Relaxed structures: 6H SiC(0001)B on Fm-3m Be2C(111)

4 cells of SiC(0001)B on 4 of Be2C(111), with [2-1-10] along [10-1]; the film is strained by −0.5% and −0.5% in the plane and +0.2% along its normal. The learned potential PET-MAD placed the film on the substrate, for up to three pairs of terminations. DFT then relaxed up to 6 Å on each side of the interface, with the rest of the substrate held and the rest of the film rigid, and the same atoms of each slab alone.

The interface (64 Be, 68 C and 36 Si atoms), relaxed in r2SCAN+rVV10:
168
Lattice="6.1166 0 0 -3.0583 5.2971 0 0 0 56" pbc="T T F"
Be 1.53 0.885 7.491
Be 4.588 0.885 7.491
Be 0 3.534 7.491
Be 3.059 3.534 7.491
C 0.001 1.767 7.963
C 3.06 1.767 7.963
C -1.528 4.415 7.963
C 1.531 4.415 7.963
Be 0.001 0.002 8.585
Be 3.059 0.002 8.585
Be -1.528 2.65 8.585
Be 1.53 2.65 8.585
Be 0.001 1.767 9.84
Be 3.059 1.767 9.84
Be -1.528 4.415 9.84
Be 1.53 4.415 9.84
C 0 0.001 10.476
C 3.058 0.001 10.476
C -1.529 2.649 10.476
C 1.529 2.649 10.476
Be 1.53 0.883 11.085
Be 4.588 0.883 11.085
Be 0 3.532 11.085
Be 3.059 3.532 11.085
Be 0 0 12.327
Be 3.058 0 12.327
Be -1.529 2.649 12.327
Be 1.529 2.649 12.327
C 1.529 0.883 12.951
C 4.587 0.883 12.951
C 0 3.531 12.951
C 3.058 3.531 12.951
Be 0 1.766 13.576
Be 3.058 1.766 13.576
Be -1.529 4.414 13.576
Be 1.529 4.414 13.576
Be 1.529 0.883 14.824
Be 4.587 0.883 14.824
Be 0 3.531 14.824
Be 3.058 3.531 14.824
C 0 1.766 15.448
C 3.058 1.766 15.448
C -1.529 4.414 15.448
C 1.529 4.414 15.448
Be 0 0 16.073
Be 3.058 0 16.073
Be -1.529 2.649 16.073
Be 1.529 2.649 16.073
Be 0 1.766 17.321
Be 3.058 1.766 17.321
Be -1.529 4.414 17.321
Be 1.529 4.414 17.321
C 0 0 17.946
C 3.058 0 17.946
C -1.529 2.649 17.946
C 1.529 2.649 17.946
Be 1.529 0.883 18.57
Be 4.587 0.883 18.57
Be 0 3.531 18.57
Be 3.058 3.531 18.57
Be 0 0 19.818
Be 3.058 0 19.818
Be -1.529 2.649 19.818
Be 1.529 2.649 19.818
C 1.529 0.883 20.443
C 4.587 0.883 20.443
C 0 3.531 20.443
C 3.058 3.531 20.443
Be 0 1.766 21.067
Be 3.058 1.766 21.067
Be -1.529 4.414 21.067
Be 1.529 4.414 21.067
Be 1.527 0.882 22.311
Be 4.589 0.882 22.311
Be 0 3.531 22.318
Be 3.058 3.533 22.311
C 0 1.76 22.942
C 3.058 1.766 22.903
C -1.534 4.417 22.942
C 1.534 4.417 22.942
Be 0 0 23.561
Be -1.524 2.651 23.552
Be 1.525 2.651 23.552
Be 0 5.291 23.552
Be 3.058 1.766 24.704
Be 0 1.839 24.862
Be -1.465 4.377 24.862
Be 1.465 4.377 24.862
C 3.058 0.013 25.405
C 1.541 2.642 25.405
C 4.575 2.642 25.405
C 0 0 25.467
Be 1.723 0.994 26.06
Be 4.393 0.995 26.061
Be 3.058 3.307 26.061
Be 0 3.531 26.273
Si 0 0 27.21
C 1.449 0.837 28.138
C 4.667 0.837 28.138
C 3.058 3.623 28.138
C 0 3.531 28.179
Si 3.058 1.766 28.627
Si 0 1.85 28.869
Si -1.457 4.372 28.869
Si 1.456 4.372 28.869
C 3.057 1.766 30.594
C -0.001 1.767 30.725
C -1.529 4.413 30.725
C 1.528 4.414 30.725
Si 3.058 0.011 31.327
Si 6.116 0 31.341
Si 1.538 2.643 31.327
Si 4.577 2.643 31.327
C 3.057 0 33.219
C 6.115 0 33.219
C 1.528 2.649 33.219
C 4.586 2.649 33.219
Si -0.001 1.766 33.848
Si 3.057 1.766 33.848
Si -1.53 4.414 33.848
Si 1.528 4.414 33.848
C -0.001 1.766 35.733
C 3.057 1.766 35.733
C -1.53 4.415 35.733
C 1.528 4.415 35.733
Si 1.528 0.883 36.364
Si 4.586 0.883 36.364
Si -0.001 3.532 36.364
Si 3.057 3.532 36.364
C 1.528 0.883 38.249
C 4.586 0.883 38.249
C -0.001 3.532 38.249
C 3.057 3.532 38.249
Si 3.057 0 38.886
Si 6.116 0 38.886
Si 1.528 2.649 38.886
Si 4.586 2.649 38.886
C 3.057 0 40.777
C 6.116 0 40.777
C 1.528 2.649 40.777
C 4.587 2.649 40.777
Si 1.528 0.883 41.405
Si 4.587 0.883 41.405
Si -0.001 3.532 41.405
Si 3.058 3.532 41.405
C 1.528 0.883 43.291
C 4.586 0.883 43.291
C -0.001 3.532 43.291
C 3.057 3.532 43.291
Si -0.001 1.766 43.922
Si 3.057 1.766 43.922
Si -1.53 4.415 43.922
Si 1.528 4.415 43.922
C -0.007 1.765 45.822
C 3.062 1.763 45.822
C -1.53 4.415 45.802
C 1.529 4.42 45.822
Si 1.528 2.65 46.361
Si -1.531 2.679 46.471
Si -3.033 5.284 46.471
Si -0.026 5.282 46.47
C 3.069 0.008 48.333
C 6.11 0.005 48.336
C 4.587 2.641 48.336
C 1.527 2.65 48.364
Si -0.046 1.74 48.594
Si 3.103 1.743 48.596
Si 1.53 4.47 48.596

The strained slab of 6H SiC(0001)B alone (36 C and 36 Si atoms), relaxed in r2SCAN+rVV10:
72
Lattice="6.1166 0 0 -3.0583 5.2971 0 0 0 34.56" pbc="T T F"
Si 3.055 5.296 6.644
C 1.439 0.832 7.529
C 4.671 0.832 7.529
C 3.055 3.631 7.529
C -0.003 3.53 7.604
Si 3.055 1.765 7.908
Si -0.003 1.873 8.231
Si -1.438 4.359 8.232
Si 1.432 4.359 8.231
C 3.055 1.765 9.936
C -0.003 1.755 10.098
C -1.54 4.418 10.098
C 1.534 4.418 10.098
Si 3.055 0.014 10.678
Si 1.539 2.64 10.678
Si 4.571 2.64 10.678
Si 3.055 5.296 10.707
C 1.526 2.647 12.581
C 4.585 2.647 12.581
C -0.003 5.296 12.581
C 3.055 5.296 12.581
Si -0.003 1.765 13.21
Si 3.055 1.765 13.21
Si -1.532 4.413 13.21
Si 1.526 4.413 13.21
C -0.003 1.765 15.095
C 3.055 1.765 15.095
C -1.532 4.413 15.095
C 1.526 4.413 15.095
Si 1.526 0.882 15.726
Si 4.585 0.882 15.726
Si -0.003 3.53 15.726
Si 3.055 3.53 15.726
C 1.526 0.882 17.611
C 4.585 0.882 17.611
C -0.003 3.531 17.611
C 3.056 3.531 17.611
Si 1.526 2.648 18.248
Si 4.585 2.648 18.248
Si -0.003 5.296 18.248
Si 3.056 5.296 18.248
C 1.527 2.648 20.139
C 4.585 2.648 20.139
C -0.003 5.296 20.139
C 3.056 5.296 20.139
Si 1.527 0.882 20.767
Si 4.585 0.882 20.767
Si -0.002 3.531 20.767
Si 3.056 3.531 20.767
C 1.526 0.882 22.653
C 4.585 0.882 22.653
C -0.003 3.53 22.653
C 3.056 3.53 22.653
Si -0.003 1.765 23.284
Si 3.056 1.765 23.284
Si -1.532 4.413 23.284
Si 1.527 4.413 23.284
C -0.008 1.764 25.184
C 3.061 1.761 25.183
C -1.532 4.414 25.164
C 1.527 4.419 25.183
Si 1.526 2.648 25.723
Si -1.533 2.678 25.833
Si -3.034 5.283 25.833
Si -0.028 5.281 25.832
C 3.067 0.007 27.695
C 6.109 0.003 27.697
C 1.526 2.648 27.726
C 4.586 2.639 27.698
Si -0.047 1.739 27.956
Si 3.101 1.742 27.958
Si 1.528 4.469 27.957

The interface (64 Be, 68 C and 36 Si atoms), relaxed in r2SCAN+rVV10:
168
Lattice="6.1166 0 0 -3.0583 5.2971 0 0 0 56" pbc="T T F"
Be 1.53 0.885 7.466
Be 4.588 0.885 7.466
Be 0 3.534 7.466
Be 3.059 3.534 7.466
C 0.001 1.767 7.939
C 3.06 1.767 7.939
C -1.528 4.415 7.939
C 1.531 4.415 7.939
Be 0.001 0.002 8.56
Be 3.059 0.002 8.56
Be -1.528 2.65 8.56
Be 1.53 2.65 8.56
Be 0.001 1.767 9.815
Be 3.059 1.767 9.815
Be -1.528 4.415 9.815
Be 1.53 4.415 9.815
C 0 0.001 10.451
C 3.058 0.001 10.451
C -1.529 2.649 10.451
C 1.529 2.649 10.451
Be 1.53 0.883 11.06
Be 4.588 0.883 11.06
Be 0 3.532 11.06
Be 3.059 3.532 11.06
Be 0 0 12.302
Be 3.058 0 12.302
Be -1.529 2.649 12.302
Be 1.529 2.649 12.302
C 1.529 0.883 12.927
C 4.587 0.883 12.927
C 0 3.531 12.927
C 3.058 3.531 12.927
Be 0 1.766 13.551
Be 3.058 1.766 13.551
Be -1.529 4.414 13.551
Be 1.529 4.414 13.551
Be 1.529 0.883 14.799
Be 4.587 0.883 14.799
Be 0 3.531 14.799
Be 3.058 3.531 14.799
C 0 1.766 15.424
C 3.058 1.766 15.424
C -1.529 4.414 15.424
C 1.529 4.414 15.424
Be 0 0 16.048
Be 3.058 0 16.048
Be -1.529 2.649 16.048
Be 1.529 2.649 16.048
Be 0 1.766 17.296
Be 3.058 1.766 17.296
Be -1.529 4.414 17.296
Be 1.529 4.414 17.296
C 0 0 17.921
C 3.058 0 17.921
C -1.529 2.649 17.921
C 1.529 2.649 17.921
Be 1.529 0.883 18.545
Be 4.587 0.883 18.545
Be 0 3.531 18.545
Be 3.058 3.531 18.545
Be 0 0 19.794
Be 3.058 0 19.794
Be -1.529 2.649 19.794
Be 1.529 2.649 19.794
C 1.529 0.883 20.418
C 4.587 0.883 20.418
C 0 3.531 20.418
C 3.058 3.531 20.418
Be 0 1.766 21.042
Be 3.058 1.766 21.042
Be -1.529 4.414 21.042
Be 1.529 4.414 21.042
Be 1.528 0.882 22.285
Be 4.588 0.882 22.285
Be 0 3.531 22.292
Be 3.058 3.533 22.285
C 0 1.759 22.918
C 3.058 1.766 22.879
C -1.535 4.417 22.918
C 1.535 4.417 22.918
Be 0 0 23.535
Be -1.525 2.651 23.526
Be 1.525 2.651 23.526
Be 0 5.292 23.526
Be 3.058 1.765 24.68
Be 0 1.84 24.836
Be -1.464 4.376 24.836
Be 1.464 4.376 24.836
C 3.058 0.013 25.381
C 6.116 0 25.446
C 1.54 2.642 25.381
C 4.576 2.642 25.381
Be 1.72 0.993 26.031
Be 4.396 0.993 26.031
Be 3.058 3.31 26.031
Be 0 3.531 26.245
Si 3.057 5.297 27.191
C 1.448 0.836 28.118
C 4.667 0.836 28.118
C 3.057 3.623 28.118
C -0.001 3.531 28.152
Si 3.057 1.765 28.606
Si -0.001 1.852 28.853
Si -1.455 4.37 28.852
Si 1.453 4.37 28.853
C 3.058 1.765 30.578
C -0.001 1.771 30.714
C -1.526 4.411 30.713
C 1.523 4.411 30.714
Si 1.537 0.888 31.301
Si 4.577 0.887 31.301
Si -0.001 3.531 31.342
Si 3.057 3.52 31.301
C 1.528 0.882 33.194
C 4.586 0.882 33.194
C -0.001 3.531 33.194
C 3.057 3.531 33.194
Si 1.528 2.648 33.825
Si 4.586 2.648 33.825
Si -0.001 5.297 33.825
Si 3.057 5.297 33.825
C 3.057 -0.001 35.71
C 6.116 -0.001 35.71
C 1.528 2.648 35.71
C 4.587 2.648 35.71
Si -0.001 1.765 36.346
Si 3.057 1.765 36.346
Si -1.53 4.414 36.346
Si 1.528 4.414 36.346
C -0.001 1.765 38.237
C 3.058 1.765 38.237
C -1.53 4.414 38.237
C 1.528 4.414 38.237
Si 1.528 2.648 38.866
Si 4.587 2.648 38.866
Si -0.001 5.297 38.866
Si 3.058 5.297 38.866
C 1.528 2.648 40.751
C 4.587 2.648 40.751
C -0.001 5.296 40.751
C 3.057 5.296 40.751
Si 1.528 0.882 41.383
Si 4.587 0.882 41.383
Si -0.001 3.531 41.383
Si 3.058 3.531 41.383
C 1.528 0.882 43.267
C 4.586 0.882 43.267
C -0.001 3.531 43.267
C 3.057 3.531 43.267
Si -0.001 1.765 43.904
Si 3.057 1.765 43.904
Si -1.53 4.414 43.904
Si 1.528 4.414 43.904
C -0.006 1.766 45.807
C 3.06 1.767 45.807
C -1.531 4.409 45.807
C 1.527 4.413 45.79
Si 1.528 0.882 46.354
Si 4.586 0.889 46.446
Si -0.008 3.526 46.444
Si 3.064 3.526 46.446
C 4.586 0.859 48.327
C 0.017 3.537 48.326
C 3.044 3.535 48.329
C 1.527 0.878 48.362
Si 1.529 2.689 48.616
Si 0.036 5.272 48.617
Si 3.019 5.271 48.617

The strained slab of 6H SiC(0001)B alone (36 C and 36 Si atoms), relaxed in r2SCAN+rVV10:
72
Lattice="6.1166 0 0 -3.0583 5.2971 0 0 0 34.56" pbc="T T F"
Si 3.058 5.296 6.622
C 1.442 0.831 7.511
C 4.675 0.832 7.511
C 3.058 3.632 7.511
C 0 3.531 7.577
Si 3.058 1.765 7.896
Si 0 1.876 8.215
Si -1.433 4.358 8.215
Si 1.433 4.358 8.215
C 3.057 1.765 9.921
C -0.001 1.759 10.086
C -1.535 4.416 10.087
C 1.533 4.416 10.086
Si 1.539 0.888 10.653
Si 4.576 0.888 10.653
Si -0.001 3.53 10.688
Si 3.058 3.518 10.653
C 1.528 0.882 12.553
C 4.586 0.882 12.553
C -0.001 3.53 12.553
C 3.057 3.53 12.553
Si 1.528 2.648 13.184
Si 4.586 2.648 13.184
Si -0.001 5.296 13.184
Si 3.057 5.296 13.184
C 1.528 2.648 15.069
C 4.587 2.648 15.069
C -0.001 5.296 15.069
C 3.057 5.296 15.069
Si -0.001 1.765 15.705
Si 3.057 1.765 15.705
Si -1.53 4.413 15.705
Si 1.528 4.413 15.705
C -0.001 1.765 17.596
C 3.058 1.765 17.596
C -1.53 4.413 17.596
C 1.528 4.413 17.596
Si 1.528 2.648 18.225
Si 4.587 2.648 18.225
Si -0.001 5.296 18.225
Si 3.057 5.296 18.225
C 1.528 2.648 20.11
C 4.587 2.648 20.11
C -0.001 5.296 20.11
C 3.057 5.296 20.11
Si 1.528 0.882 20.741
Si 4.587 0.882 20.741
Si -0.001 3.53 20.741
Si 3.057 3.53 20.741
C 1.528 0.882 22.626
C 4.586 0.882 22.626
C -0.001 3.531 22.626
C 3.057 3.531 22.626
Si -0.001 1.765 23.263
Si 3.057 1.765 23.263
Si -1.53 4.413 23.263
Si 1.528 4.413 23.263
C 1.527 4.412 25.149
C -0.006 1.766 25.165
C 3.06 1.766 25.165
C -1.531 4.409 25.166
Si 1.528 0.881 25.713
Si 4.586 0.888 25.805
Si -0.008 3.526 25.803
Si 3.064 3.526 25.805
C 1.527 0.878 27.721
C 4.586 0.858 27.686
C 0.016 3.537 27.685
C 3.044 3.535 27.688
Si 1.529 2.689 27.975
Si 0.035 5.271 27.975
Si 3.019 5.271 27.976

The interface (64 Be, 68 C and 36 Si atoms), relaxed in r2SCAN+rVV10:
168
Lattice="6.1166 0 0 -3.0583 5.2971 0 0 0 56" pbc="T T F"
Be 1.53 0.885 6.961
Be 4.588 0.885 6.961
Be 0 3.534 6.961
Be 3.059 3.534 6.961
C 0.001 1.767 7.434
C 3.06 1.767 7.434
C -1.528 4.415 7.434
C 1.531 4.415 7.434
Be 0.001 0.002 8.056
Be 3.059 0.002 8.056
Be -1.528 2.65 8.056
Be 1.53 2.65 8.056
Be 0.001 1.767 9.311
Be 3.059 1.767 9.311
Be -1.528 4.415 9.311
Be 1.53 4.415 9.311
C 0 0.001 9.947
C 3.058 0.001 9.947
C -1.529 2.649 9.947
C 1.529 2.649 9.947
Be 1.53 0.883 10.556
Be 4.588 0.883 10.556
Be 0 3.532 10.556
Be 3.059 3.532 10.556
Be 0 0 11.798
Be 3.058 0 11.798
Be -1.529 2.649 11.798
Be 1.529 2.649 11.798
C 1.529 0.883 12.422
C 4.587 0.883 12.422
C 0 3.531 12.422
C 3.058 3.531 12.422
Be 0 1.766 13.046
Be 3.058 1.766 13.046
Be -1.529 4.414 13.046
Be 1.529 4.414 13.046
Be 1.529 0.883 14.295
Be 4.587 0.883 14.295
Be 0 3.531 14.295
Be 3.058 3.531 14.295
C 0 1.766 14.919
C 3.058 1.766 14.919
C -1.529 4.414 14.919
C 1.529 4.414 14.919
Be 0 0 15.544
Be 3.058 0 15.544
Be -1.529 2.649 15.544
Be 1.529 2.649 15.544
Be 0 1.766 16.792
Be 3.058 1.766 16.792
Be -1.529 4.414 16.792
Be 1.529 4.414 16.792
C 0 0 17.416
C 3.058 0 17.416
C -1.529 2.649 17.416
C 1.529 2.649 17.416
Be 1.529 0.883 18.041
Be 4.587 0.883 18.041
Be 0 3.531 18.041
Be 3.058 3.531 18.041
Be 0 0 19.289
Be 3.058 0 19.289
Be -1.529 2.649 19.289
Be 1.529 2.649 19.289
C 1.529 0.883 19.913
C 4.587 0.883 19.913
C 0 3.531 19.913
C 3.058 3.531 19.913
Be 0 1.766 20.538
Be 3.058 1.766 20.538
Be -1.529 4.414 20.538
Be 1.529 4.414 20.538
Be 1.528 0.88 21.807
Be 4.587 0.883 21.806
Be -0.003 3.533 21.808
Be 3.06 3.533 21.807
C -0.002 1.768 22.385
C 3.054 1.768 22.385
C -1.533 4.416 22.396
C 1.526 4.415 22.386
Be 1.526 2.65 23.049
Be 3.056 0.002 23.068
Be 6.113 0.002 23.069
Be 4.585 2.649 23.068
Be 0.024 1.781 24.364
Be 3.028 1.783 24.362
Be -1.53 4.415 24.405
Be 1.528 4.385 24.364
C 3.065 0.012 24.882
C 6.095 0.012 24.883
C 4.58 2.636 24.882
C 1.522 2.653 24.862
Be 4.582 0.886 25.461
Be 1.527 0.896 25.71
Be 0.011 3.525 25.709
Be 3.046 3.526 25.71
C 1.527 0.904 27.509
C 0.015 3.523 27.509
C 3.039 3.523 27.509
Si 1.527 2.65 28.104
Si -1.531 2.737 28.129
Si -2.985 5.255 28.13
Si -0.077 5.255 28.129
C 3.061 0.004 30.021
C 6.11 0.004 30.021
C 4.586 2.645 30.021
C 1.527 2.65 30.028
Si 1.527 0.897 30.637
Si 4.586 0.884 30.64
Si 0.009 3.527 30.637
Si 3.045 3.526 30.637
C 1.527 0.883 32.534
C 4.585 0.884 32.533
C -0.003 3.534 32.534
C 3.057 3.534 32.534
Si -0.002 1.767 33.155
Si 3.056 1.767 33.155
Si -1.531 4.416 33.155
Si 1.527 4.416 33.155
C -0.002 1.767 35.039
C 3.056 1.767 35.039
C -1.531 4.416 35.039
C 1.527 4.416 35.039
Si 3.056 0.002 35.676
Si 6.114 0.002 35.676
Si 1.527 2.65 35.676
Si 4.585 2.65 35.676
C 3.056 0.002 37.567
C 6.115 0.002 37.567
C 1.527 2.65 37.567
C 4.585 2.65 37.567
Si -0.002 1.768 38.196
Si 3.056 1.768 38.196
Si -1.531 4.416 38.196
Si 1.527 4.416 38.196
C -0.002 1.767 40.081
C 3.056 1.767 40.081
C -1.531 4.416 40.081
C 1.527 4.416 40.081
Si 1.527 0.884 40.712
Si 4.585 0.884 40.712
Si -0.002 3.533 40.712
Si 3.056 3.533 40.712
C 1.527 0.884 42.597
C 4.585 0.884 42.597
C -0.002 3.533 42.597
C 3.056 3.533 42.597
Si 3.056 0.001 43.234
Si 6.114 0.001 43.234
Si 1.527 2.65 43.234
Si 4.585 2.65 43.234
C -1.531 2.671 45.125
C -3.042 5.287 45.125
C -0.019 5.288 45.125
C 1.528 2.65 45.174
Si 4.586 0.885 45.615
Si 1.528 0.877 45.783
Si -0.008 3.537 45.783
Si 3.063 3.536 45.784
C 4.585 0.885 47.396
C -0.017 3.54 47.75
C 1.527 0.867 47.751
C 3.07 3.541 47.754
Si -0.06 1.734 48.212
Si 3.114 1.733 48.215
Si 1.525 4.482 48.213
Si -1.531 4.415 48.472
C 4.586 0.884 49.107

The strained slab of 6H SiC(0001)B alone (36 C and 36 Si atoms), relaxed in r2SCAN+rVV10:
72
Lattice="6.1166 0 0 -3.0583 5.2971 0 0 0 34.56" pbc="T T F"
C 1.527 0.929 6.511
C 0.037 3.511 6.511
C 3.018 3.511 6.512
Si -1.531 2.877 7.04
Si -2.864 5.186 7.039
Si -0.198 5.186 7.04
Si 1.527 2.651 7.068
C 3.071 0.011 8.938
C 6.1 0.01 8.938
C 4.585 2.633 8.938
C 1.527 2.65 8.991
Si 1.527 0.902 9.551
Si 4.585 0.885 9.553
Si 0.013 3.525 9.551
Si 3.041 3.525 9.551
C 4.585 0.885 11.448
C 1.527 0.879 11.451
C -0.007 3.536 11.451
C 3.061 3.536 11.451
Si -0.002 1.768 12.07
Si 3.056 1.768 12.07
Si -1.531 4.416 12.07
Si 1.527 4.416 12.07
C -0.002 1.768 13.955
C 3.056 1.768 13.955
C -1.531 4.416 13.955
C 1.527 4.416 13.955
Si 3.056 0.002 14.592
Si 6.114 0.002 14.592
Si 1.527 2.651 14.592
Si 4.585 2.651 14.592
C 3.056 0.002 16.483
C 6.115 0.002 16.483
C 1.527 2.651 16.483
C 4.585 2.651 16.483
Si -0.002 1.768 17.111
Si 3.056 1.768 17.111
Si -1.531 4.416 17.111
Si 1.527 4.416 17.111
C -0.002 1.768 18.997
C 3.056 1.768 18.997
C -1.531 4.416 18.997
C 1.527 4.416 18.997
Si 1.527 0.885 19.628
Si 4.585 0.885 19.628
Si -0.002 3.533 19.628
Si 3.056 3.533 19.628
C 1.527 0.884 21.513
C 4.585 0.884 21.513
C -0.002 3.533 21.513
C 3.056 3.533 21.513
Si 3.056 0.002 22.149
Si 6.114 0.002 22.149
Si 1.527 2.65 22.149
Si 4.585 2.65 22.149
C -1.531 2.671 24.041
C -3.042 5.288 24.041
C -0.019 5.289 24.041
C 1.528 2.65 24.09
Si 4.586 0.885 24.531
Si 1.528 0.877 24.699
Si -0.008 3.537 24.699
Si 3.063 3.537 24.699
C 4.585 0.885 26.312
C 1.527 0.867 26.666
C -0.017 3.541 26.666
C 3.07 3.541 26.669
Si -0.06 1.734 27.128
Si 3.114 1.733 27.131
Si 1.525 4.483 27.128
Si -1.531 4.415 27.387
C 4.586 0.884 28.023
